Relaxed crystal structures

Hf2Si2SeS (P4mm), relaxed in r2SCAN:
{"group": "P4mm", "cell": {"a": 3.541, "c": 8.386}, "sites": [["Si", "2c", 0.5, 0, 0], ["Hf", "1a", 0, 0, 0.2528], ["Hf", "1b", 0.5, 0.5, 0.7438], ["Se", "1b", 0.5, 0.5, 0.3817], ["S", "1a", 0, 0, 0.6367]]}

MgHf2S3 (R3m), relaxed in r2SCAN:
{"group": "R3m", "cell": {"a": 3.471, "c": 29.581}, "sites": [["S", "3a", 0, 0, 0], ["S", "3a", 0, 0, 0.1139], ["S", "3a", 0, 0, 0.8865], ["Hf", "3a", 0, 0, 0.7229], ["Hf", "3a", 0, 0, 0.61], ["Mg", "3a", 0, 0, 0.4995]]}

Hf4TeSe (P-6m2), relaxed in r2SCAN:
{"group": "P-6m2", "cell": {"a": 3.501, "c": 12.523}, "sites": [["Se", "1a", 0, 0, 0], ["Te", "1b", 0, 0, 0.5], ["Hf", "2h", "1/3", "2/3", 0.1503], ["Hf", "2i", "2/3", "1/3", 0.3318]]}

Hf2Se (R3m), relaxed in r2SCAN:
{"group": "R3m", "cell": {"a": 3.405, "c": 18.639}, "sites": [["Se", "3a", 0, 0, 0], ["Hf", "3a", 0, 0, 0.7693], ["Hf", "3a", 0, 0, 0.5618]]}

HfSb2 (P4/nmm), relaxed in r2SCAN:
{"group": "P4/nmm", "origin": 2, "cell": {"a": 4.126, "c": 8.54}, "sites": [["Sb", "2a", 0.75, 0.25, 0], ["Hf", "2c", 0.25, 0.25, 0.2653], ["Sb", "2c", 0.25, 0.25, 0.6171]]}
